Relaxed crystal structures

ZnSi8S (R3m), relaxed in r2SCAN:
{"group": "R3m", "cell": {"a": 3.844, "c": 47.316}, "sites": [["Zn", "3a", 0, 0, 0], ["Si", "3a", 0, 0, 0.2003], ["Si", "3a", 0, 0, 0.4009], ["Si", "3a", 0, 0, 0.6001], ["Si", "3a", 0, 0, 0.8005], ["Si", "3a", 0, 0, 0.1505], ["Si", "3a", 0, 0, 0.5503], ["Si", "3a", 0, 0, 0.7506], ["Si", "3a", 0, 0, 0.9501], ["S", "3a", 0, 0, 0.3546]]}

ZnAl3SiAs5 (R3m), relaxed in r2SCAN:
{"group": "R3m", "cell": {"a": 4.004, "c": 48.697}, "sites": [["Zn", "3a", 0, 0, 0], ["Al", "3a", 0, 0, 0.1992], ["Si", "3a", 0, 0, 0.3941], ["Al", "3a", 0, 0, 0.6002], ["Al", "3a", 0, 0, 0.7984], ["As", "3a", 0, 0, 0.1478], ["As", "3a", 0, 0, 0.5487], ["As", "3a", 0, 0, 0.747], ["As", "3a", 0, 0, 0.9495], ["As", "3a", 0, 0, 0.3479]]}

Zn4GeSiS4 (R3m), relaxed in r2SCAN:
{"group": "R3m", "cell": {"a": 3.839, "c": 47.249}, "sites": [["Ge", "3a", 0, 0, 0], ["Zn", "3a", 0, 0, 0.2001], ["Zn", "3a", 0, 0, 0.4013], ["Zn", "3a", 0, 0, 0.5992], ["Zn", "3a", 0, 0, 0.8011], ["S", "3a", 0, 0, 0.1513], ["S", "3a", 0, 0, 0.5504], ["S", "3a", 0, 0, 0.7524], ["S", "3a", 0, 0, 0.9491], ["Si", "3a", 0, 0, 0.35]]}
